Relaxed structures from a DFT study of AlN (P63mc); wurtzite structure, in tension along [10-10]

They can include metastable forms, forms that only their symmetry keeps from distorting, and reference structures, such as a clean host or a free molecule. Many lattices were held, and may come from another functional.

The crystal (AlN), relaxed in r2SCAN with its tensile strain held at 1% and its other strains free:
{"group": "Cmc2_1", "cell": {"a": 3.096, "b": 5.432, "c": 4.966}, "sites": [["Al", "4a", 0, 0.1663, 0.5028], ["N", "4a", 0, 0.1655, 0.1202]]}

The crystal (AlN), relaxed in r2SCAN with its tensile strain held at 2.5% and its other strains free:
{"group": "Cmc2_1", "cell": {"a": 3.085, "b": 5.512, "c": 4.949}, "sites": [["Al", "4a", 0, 0.1657, 0.5036], ["N", "4a", 0, 0.164, 0.1194]]}

The crystal (AlN), relaxed in r2SCAN with its tensile strain held at 5% and its other strains free:
{"group": "Cmc2_1", "cell": {"a": 3.071, "b": 5.647, "c": 4.916}, "sites": [["Al", "4a", 0, 0.1653, 0.505], ["N", "4a", 0, 0.1619, 0.118]]}

The crystal (AlN), relaxed in r2SCAN with its tensile strain held at 7.5% and its other strains free:
{"group": "Cmc2_1", "cell": {"a": 3.06, "b": 5.781, "c": 4.879}, "sites": [["Al", "4a", 0, 0.1651, 0.5066], ["N", "4a", 0, 0.1599, 0.1164]]}

The crystal (AlN), relaxed in r2SCAN with its tensile strain held at 10% and its other strains free:
{"group": "Cmc2_1", "cell": {"a": 3.053, "b": 5.916, "c": 4.836}, "sites": [["Al", "4a", 0, 0.1649, 0.5083], ["N", "4a", 0, 0.1587, 0.1147]]}

The crystal (AlN), relaxed in r2SCAN with its tensile strain held at 12.5% and its other strains free:
{"group": "Cmc2_1", "cell": {"a": 3.049, "b": 6.05, "c": 4.784}, "sites": [["Al", "4a", 0, 0.1648, 0.5103], ["N", "4a", 0, 0.158, 0.1127]]}

The crystal (AlN), relaxed in r2SCAN with its tensile strain held at 15% and its other strains free:
{"group": "Cmc2_1", "cell": {"a": 3.052, "b": 6.184, "c": 4.718}, "sites": [["Al", "4a", 0, 0.1654, 0.5129], ["N", "4a", 0, 0.1574, 0.1101]]}

The crystal (AlN), relaxed in r2SCAN with its tensile strain held at 15.62% and its other strains free:
{"group": "Cmc2_1", "cell": {"a": 3.054, "b": 6.218, "c": 4.691}, "sites": [["Al", "4a", 0, 0.1654, 0.5141], ["N", "4a", 0, 0.1574, 0.1089]]}

The crystal (AlN), relaxed in r2SCAN with its tensile strain held at 15.93% and its other strains free:
{"group": "Cmc2_1", "cell": {"a": 3.057, "b": 6.234, "c": 4.669}, "sites": [["Al", "4a", 0, 0.1655, 0.5151], ["N", "4a", 0, 0.1573, 0.1079]]}

The crystal (AlN), relaxed in r2SCAN with its tensile strain held at 15.62% and its other strains free:
{"group": "Cmc2_1", "cell": {"a": 3.062, "b": 6.218, "c": 4.644}, "sites": [["Al", "4a", 0, 0.1649, 0.5166], ["N", "4a", 0, 0.1572, 0.1064]]}

The crystal (AlN), relaxed in PBEsol with its tensile strain held at 1% and its other strains free:
{"group": "Cmc2_1", "cell": {"a": 3.105, "b": 5.448, "c": 4.974}, "sites": [["Al", "4a", 0, 0.1663, 0.503], ["N", "4a", 0, 0.1655, 0.12]]}

The crystal (AlN), relaxed in PBEsol with its tensile strain held at 2.5% and its other strains free:
{"group": "Cmc2_1", "cell": {"a": 3.094, "b": 5.529, "c": 4.955}, "sites": [["Al", "4a", 0, 0.1657, 0.5039], ["N", "4a", 0, 0.1639, 0.1191]]}

The crystal (AlN), relaxed in PBEsol with its tensile strain held at 5% and its other strains free:
{"group": "Cmc2_1", "cell": {"a": 3.079, "b": 5.664, "c": 4.919}, "sites": [["Al", "4a", 0, 0.1651, 0.5055], ["N", "4a", 0, 0.1616, 0.1175]]}

The crystal (AlN), relaxed in PBEsol with its tensile strain held at 7.5% and its other strains free:
{"group": "Cmc2_1", "cell": {"a": 3.067, "b": 5.799, "c": 4.878}, "sites": [["Al", "4a", 0, 0.1645, 0.5073], ["N", "4a", 0, 0.1598, 0.1157]]}

The crystal (AlN), relaxed in PBEsol with its tensile strain held at 10% and its other strains free:
{"group": "Cmc2_1", "cell": {"a": 3.06, "b": 5.934, "c": 4.828}, "sites": [["Al", "4a", 0, 0.1644, 0.5094], ["N", "4a", 0, 0.1584, 0.1136]]}

The crystal (AlN), relaxed in PBEsol with its tensile strain held at 12.5% and its other strains free:
{"group": "Cmc2_1", "cell": {"a": 3.058, "b": 6.068, "c": 4.764}, "sites": [["Al", "4a", 0, 0.1641, 0.512], ["N", "4a", 0, 0.1575, 0.111]]}

The crystal (AlN), relaxed in PBEsol with its tensile strain held at 13.75% and its other strains free:
{"group": "Cmc2_1", "cell": {"a": 3.061, "b": 6.136, "c": 4.713}, "sites": [["Al", "4a", 0, 0.164, 0.5142], ["N", "4a", 0, 0.1573, 0.1088]]}

The crystal (AlN), relaxed in PBEsol with its tensile strain held at 14.37% and its other strains free:
{"group": "Cmc2_1", "cell": {"a": 3.067, "b": 6.169, "c": 4.663}, "sites": [["Al", "4a", 0, 0.1636, 0.5167], ["N", "4a", 0, 0.1572, 0.1063]]}

The crystal (AlN), relaxed in PBEsol with its tensile strain held at 14.68% and its other strains free:
{"group": "Cmc2_1", "cell": {"a": 3.072, "b": 6.186, "c": 4.627}, "sites": [["Al", "4a", 0, 0.1638, 0.5185], ["N", "4a", 0, 0.1568, 0.1045]]}

The crystal (AlN), relaxed in RPBE with its tensile strain held at 1% and its other strains free:
{"group": "Cmc2_1", "cell": {"a": 3.137, "b": 5.503, "c": 5.035}, "sites": [["Al", "4a", 0, 0.1663, 0.5027], ["N", "4a", 0, 0.1655, 0.1203]]}

The crystal (AlN), relaxed in RPBE with its tensile strain held at 2.5% and its other strains free:
{"group": "Cmc2_1", "cell": {"a": 3.126, "b": 5.585, "c": 5.018}, "sites": [["Al", "4a", 0, 0.1659, 0.5035], ["N", "4a", 0, 0.164, 0.1195]]}

The crystal (AlN), relaxed in RPBE with its tensile strain held at 5% and its other strains free:
{"group": "Cmc2_1", "cell": {"a": 3.112, "b": 5.721, "c": 4.987}, "sites": [["Al", "4a", 0, 0.1655, 0.5048], ["N", "4a", 0, 0.1618, 0.1182]]}

The crystal (AlN), relaxed in RPBE with its tensile strain held at 7.5% and its other strains free:
{"group": "Cmc2_1", "cell": {"a": 3.1, "b": 5.857, "c": 4.951}, "sites": [["Al", "4a", 0, 0.1651, 0.5062], ["N", "4a", 0, 0.1602, 0.1168]]}

The crystal (AlN), relaxed in RPBE with its tensile strain held at 10% and its other strains free:
{"group": "Cmc2_1", "cell": {"a": 3.093, "b": 5.993, "c": 4.909}, "sites": [["Al", "4a", 0, 0.1649, 0.5078], ["N", "4a", 0, 0.1592, 0.1152]]}

The crystal (AlN), relaxed in RPBE with its tensile strain held at 12.5% and its other strains free:
{"group": "Cmc2_1", "cell": {"a": 3.09, "b": 6.13, "c": 4.862}, "sites": [["Al", "4a", 0, 0.1653, 0.5095], ["N", "4a", 0, 0.1584, 0.1135]]}

The crystal (AlN), relaxed in RPBE with its tensile strain held at 15% and its other strains free:
{"group": "Cmc2_1", "cell": {"a": 3.093, "b": 6.266, "c": 4.806}, "sites": [["Al", "4a", 0, 0.1668, 0.5116], ["N", "4a", 0, 0.1575, 0.1114]]}

The crystal (AlN), relaxed in RPBE with its tensile strain held at 17.5% and its other strains free:
{"group": "Cmc2_1", "cell": {"a": 3.1, "b": 6.402, "c": 4.734}, "sites": [["Al", "4a", 0, 0.1675, 0.5143], ["N", "4a", 0, 0.1581, 0.1087]]}

The crystal (AlN), relaxed in RPBE with its tensile strain held at 17.81% and its other strains free:
{"group": "Cmc2_1", "cell": {"a": 3.102, "b": 6.419, "c": 4.716}, "sites": [["Al", "4a", 0, 0.168, 0.5151], ["N", "4a", 0, 0.1578, 0.1079]]}

The crystal (AlN), relaxed in RPBE with its tensile strain held at 16.25% and its other strains free:
{"group": "Cmc2_1", "cell": {"a": 3.096, "b": 6.334, "c": 4.77}, "sites": [["Al", "4a", 0, 0.167, 0.513], ["N", "4a", 0, 0.1579, 0.11]]}

The crystal (AlN), relaxed in RPBE with its tensile strain held at 16.88% and its other strains free:
{"group": "Cmc2_1", "cell": {"a": 3.099, "b": 6.368, "c": 4.739}, "sites": [["Al", "4a", 0, 0.1673, 0.5143], ["N", "4a", 0, 0.1578, 0.1087]]}

The crystal (AlN), relaxed in RPBE with its tensile strain held at 17.19% and its other strains free:
{"group": "Cmc2_1", "cell": {"a": 3.102, "b": 6.385, "c": 4.717}, "sites": [["Al", "4a", 0, 0.1672, 0.5153], ["N", "4a", 0, 0.1579, 0.1077]]}

The crystal (AlN), relaxed in RPBE with its tensile strain held at 17.19% and its other strains free:
{"group": "Cmc2_1", "cell": {"a": 3.11, "b": 6.385, "c": 4.667}, "sites": [["Al", "4a", 0, 0.1665, 0.5179], ["N", "4a", 0, 0.1574, 0.1051]]}
